Relaxed structures: R-3m BaSiF6(11-20) on Fm-3m KBr(100)

3 cells of BaSiF6(11-20) on 4 of KBr(100), with [1-10-1] along [011]; the film is strained by +2.9% and −2.8% in the plane and +0.0% along its normal. The learned potential PET-MAD placed the film on the substrate, for up to three pairs of terminations. DFT then relaxed up to 6 Å on each side of the interface, with the rest of the substrate held and the rest of the film rigid, and the same atoms of each slab alone.

The interface (18 Ba, 24 Br, 108 F, 24 K and 18 Si atoms), relaxed in r2SCAN+rVV10:
192
Lattice="4.6282 0 0 0 18.5127 0 0 0 53.76" pbc="T T F"
Br 0 4.626 7.236
Br 0 9.254 7.236
Br 0 13.882 7.236
Br 0 18.511 7.236
K 2.315 2.314 7.252
K 2.315 6.942 7.252
K 2.315 11.57 7.252
K 2.315 16.198 7.252
K 0.012 0.008 10.506
Br 2.309 2.313 10.517
K 0.012 4.636 10.506
Br 2.309 6.941 10.517
K 0.012 9.264 10.506
Br 2.309 11.569 10.517
K 0.012 13.893 10.506
Br 2.309 16.198 10.517
Br 0 0 13.787
K 2.314 2.314 13.787
Br 0 4.628 13.787
K 2.314 6.942 13.787
Br 0 9.256 13.787
K 2.314 11.57 13.787
Br 0 13.884 13.787
K 2.314 16.199 13.787
K 0 0 17.06
Br 2.314 2.314 17.06
K 0 4.628 17.06
Br 2.314 6.942 17.06
K 0 9.256 17.06
Br 2.314 11.57 17.06
K 0 13.884 17.06
Br 2.314 16.199 17.06
Br 4.6 4.658 20.142
K 2.287 2.324 20.245
K 2.285 6.99 20.247
Br 4.601 0.019 20.443
Br 4.599 9.296 20.448
K 2.286 11.551 20.523
K 2.286 16.279 20.512
Br 4.601 13.915 20.563
K 4.581 4.677 23.219
Br 2.29 2.591 23.376
Br 2.24 6.768 23.385
K 4.586 0.479 23.942
K 4.559 13.956 23.876
K 4.571 8.889 23.952
Br 2.295 11.342 24.082
Br 2.222 16.561 24.059
F 2.439 0.957 26.181
F 0.381 2.271 26.157
F 4.033 7.148 26.17
F 1.961 8.45 26.184
F 0.948 13.386 26.272
F 3.458 14.521 26.265
F 0.547 0.109 27.276
Si 1.399 1.609 27.307
Si 3.001 7.8 27.314
F 3.853 9.298 27.285
F 2.235 3.115 27.357
F 2.174 6.291 27.364
Ba 1.513 10.92 27.387
F 3.76 12.422 27.442
Si 4.517 13.964 27.43
F 0.647 15.507 27.426
Ba 2.893 17.005 27.385
Ba 4.515 4.706 27.484
F 0.354 2.203 28.525
F 4.039 7.207 28.538
F 2.002 8.413 28.547
F 2.385 0.998 28.554
F 0.948 13.404 28.626
F 3.473 14.537 28.635
F 3.257 4.135 29.776
F 1.141 5.289 29.776
F 0.16 10.307 29.768
F 2.668 11.449 29.79
F 1.714 16.478 29.783
F 4.23 17.623 29.766
Ba 3.729 1.603 30.928
Ba 0.667 7.816 30.93
F 1.424 0.059 30.964
F 1.427 3.192 30.956
Si 2.195 4.706 30.973
F 2.968 6.217 30.951
F 2.976 9.362 30.971
Si 3.741 10.881 30.965
F 4.509 12.393 30.967
Ba 2.2 13.967 30.974
F 4.52 15.54 30.968
Si 0.654 17.055 30.963
F 3.258 4.135 32.148
F 0.173 10.306 32.148
F 1.716 16.477 32.148
F 1.141 5.288 32.153
F 2.684 11.459 32.153
F 4.227 17.63 32.153
F 2.482 1.05 33.332
F 0.364 2.198 33.337
F 4.024 7.22 33.332
F 1.907 8.369 33.337
F 0.939 13.391 33.332
F 3.45 14.54 33.337
F 0.649 0.117 34.528
Si 1.426 1.625 34.526
F 2.202 3.133 34.524
Ba 4.511 4.711 34.524
F 2.191 6.288 34.528
Si 2.969 7.796 34.526
F 3.744 9.303 34.524
Ba 1.426 10.882 34.524
F 3.734 12.459 34.528
Si 4.511 13.967 34.526
F 0.659 15.474 34.524
Ba 2.969 17.053 34.524
F 2.487 1.049 35.713
F 0.37 2.202 35.717
F 4.03 7.22 35.713
F 1.913 8.373 35.717
F 0.944 13.391 35.713
F 3.455 14.544 35.717
F 3.253 4.135 36.897
F 1.136 5.283 36.901
F 0.168 10.306 36.897
F 2.678 11.454 36.901
F 1.71 16.477 36.897
F 4.221 17.625 36.901
F 1.43 0.047 38.088
Ba 3.74 1.626 38.089
F 1.42 3.202 38.093
Si 2.197 4.711 38.09
F 2.973 6.218 38.088
Ba 0.655 7.797 38.089
F 2.963 9.373 38.093
Si 3.74 10.882 38.09
F 4.516 12.389 38.088
Ba 2.197 13.968 38.089
F 4.505 15.544 38.093
Si 0.654 17.052 38.09
F 3.258 4.135 39.278
F 1.141 5.288 39.282
F 0.173 10.306 39.278
F 2.684 11.459 39.282
F 1.716 16.477 39.278
F 4.227 17.63 39.282
F 2.482 1.05 40.462
F 0.364 2.198 40.466
F 4.024 7.22 40.462
F 1.907 8.369 40.466
F 0.939 13.391 40.462
F 3.45 14.54 40.466
Si 1.429 1.63 41.644
F 2.196 3.144 41.644
Si 2.972 7.801 41.644
F 3.738 9.315 41.644
Si 4.514 13.971 41.644
F 0.653 15.485 41.644
F 0.66 0.115 41.667
Ba 4.511 4.714 41.699
F 2.203 6.286 41.667
Ba 1.426 10.885 41.699
F 3.745 12.457 41.667
Ba 2.969 17.055 41.699
F 2.491 1.06 42.836
F 0.381 2.212 42.843
F 4.034 7.231 42.836
F 1.924 8.383 42.843
F 0.948 13.401 42.836
F 3.466 14.553 42.843
F 3.209 4.099 44.084
F 1.161 5.298 44.099
F 0.124 10.27 44.084
F 2.704 11.468 44.099
F 1.667 16.441 44.084
F 4.247 17.639 44.099
Ba 3.743 1.622 45.175
Ba 0.657 7.793 45.175
Ba 2.2 13.964 45.175
F 1.496 0.045 45.278
F 1.358 3.195 45.318
Si 2.199 4.706 45.331
F 3.039 6.216 45.278
F 2.901 9.366 45.318
Si 3.741 10.877 45.331
F 4.582 12.387 45.278
F 4.443 15.537 45.318
Si 0.656 17.048 45.331
F 3.234 4.054 46.453
F 1.187 5.378 46.465
F 0.149 10.225 46.453
F 2.729 11.549 46.465
F 1.692 16.395 46.453
F 4.272 17.72 46.465

The strained slab of R-3m BaSiF6(11-20) alone (18 Ba, 108 F and 18 Si atoms), relaxed in r2SCAN+rVV10:
144
Lattice="4.6282 0 0 0 18.5127 0 0 0 33.6" pbc="T T F"
F 2.446 0.971 6.647
F 0.399 2.296 6.643
F 3.988 7.141 6.648
F 1.941 8.469 6.644
F 0.904 13.312 6.648
F 3.483 14.637 6.645
F 0.577 0.115 7.795
Si 1.417 1.628 7.774
F 2.259 3.137 7.816
F 2.12 6.287 7.799
Si 2.959 7.799 7.774
F 3.803 9.307 7.819
F 3.662 12.458 7.794
Si 4.503 13.97 7.774
F 0.716 15.479 7.816
Ba 4.504 4.714 7.93
Ba 1.419 10.885 7.931
Ba 2.961 17.056 7.93
F 2.433 1.023 9.017
F 0.387 2.223 9.01
F 3.977 7.194 9.016
F 1.928 8.394 9.01
F 0.891 13.366 9.017
F 3.473 14.564 9.011
F 3.242 4.147 10.264
F 1.134 5.3 10.266
F 0.158 10.317 10.265
F 2.677 11.472 10.267
F 1.698 16.489 10.264
F 4.218 17.642 10.265
Ba 3.729 1.635 11.407
F 1.416 3.206 11.446
Ba 0.643 7.805 11.407
F 2.96 9.377 11.448
Ba 2.186 13.977 11.407
F 4.502 15.549 11.448
F 1.415 0.063 11.454
Si 2.188 4.72 11.462
F 2.957 6.233 11.454
Si 3.731 10.891 11.462
F 4.498 12.405 11.453
Si 0.644 17.063 11.462
F 3.248 4.142 12.639
F 1.131 5.295 12.644
F 0.162 10.313 12.639
F 2.674 11.466 12.644
F 1.705 16.484 12.639
F 4.216 17.637 12.644
F 2.471 1.057 13.823
F 0.354 2.205 13.828
F 4.014 7.227 13.823
F 1.896 8.376 13.828
F 0.928 13.398 13.823
F 3.439 14.547 13.828
F 0.638 0.124 15.019
Si 1.415 1.632 15.017
F 2.191 3.14 15.015
Ba 4.501 4.718 15.015
F 2.181 6.295 15.019
Si 2.958 7.803 15.017
F 3.734 9.311 15.015
Ba 1.415 10.889 15.015
F 3.724 12.466 15.019
Si 4.501 13.974 15.017
F 0.649 15.481 15.015
Ba 2.958 17.06 15.015
F 2.477 1.056 16.204
F 0.359 2.209 16.209
F 4.019 7.227 16.204
F 1.902 8.38 16.209
F 0.934 13.398 16.204
F 3.445 14.551 16.209
F 3.243 4.142 17.388
F 1.125 5.29 17.392
F 0.157 10.313 17.388
F 2.668 11.461 17.392
F 1.7 16.484 17.388
F 4.211 17.632 17.392
F 1.42 0.054 18.579
Ba 3.729 1.633 18.58
F 1.409 3.209 18.584
Si 2.187 4.718 18.581
F 2.963 6.225 18.579
Ba 0.644 7.804 18.58
F 2.952 9.38 18.584
Si 3.729 10.889 18.581
F 4.505 12.396 18.579
Ba 2.187 13.975 18.58
F 4.495 15.551 18.584
Si 0.644 17.059 18.581
F 3.248 4.142 19.769
F 1.131 5.295 19.773
F 0.162 10.313 19.769
F 2.674 11.466 19.773
F 1.705 16.484 19.769
F 4.216 17.637 19.773
F 2.471 1.057 20.953
F 0.354 2.205 20.957
F 4.014 7.227 20.953
F 1.896 8.376 20.957
F 0.928 13.398 20.953
F 3.439 14.547 20.957
Si 1.419 1.637 22.135
F 2.185 3.151 22.136
Si 2.961 7.808 22.135
F 3.728 9.322 22.136
Si 4.504 13.979 22.135
F 0.642 15.492 22.136
F 0.649 0.122 22.159
Ba 4.501 4.721 22.19
F 2.192 6.293 22.159
Ba 1.415 10.892 22.19
F 3.735 12.464 22.159
Ba 2.958 17.063 22.19
F 2.481 1.067 23.327
F 0.371 2.219 23.334
F 4.023 7.238 23.327
F 1.913 8.39 23.334
F 0.938 13.409 23.327
F 3.456 14.56 23.334
F 3.199 4.106 24.575
F 1.151 5.305 24.59
F 0.114 10.277 24.575
F 2.694 11.476 24.59
F 1.656 16.448 24.575
F 4.236 17.646 24.59
Ba 3.732 1.629 25.666
Ba 0.647 7.8 25.666
Ba 2.189 13.971 25.666
F 1.486 0.052 25.769
F 1.347 3.202 25.809
Si 2.188 4.713 25.822
F 3.029 6.223 25.769
F 2.89 9.373 25.809
Si 3.731 10.884 25.822
F 4.572 12.394 25.769
F 4.433 15.544 25.809
Si 0.645 17.055 25.822
F 3.224 4.061 26.944
F 0.138 10.232 26.944
F 1.681 16.402 26.944
F 1.176 5.385 26.957
F 2.719 11.556 26.957
F 4.262 17.727 26.957
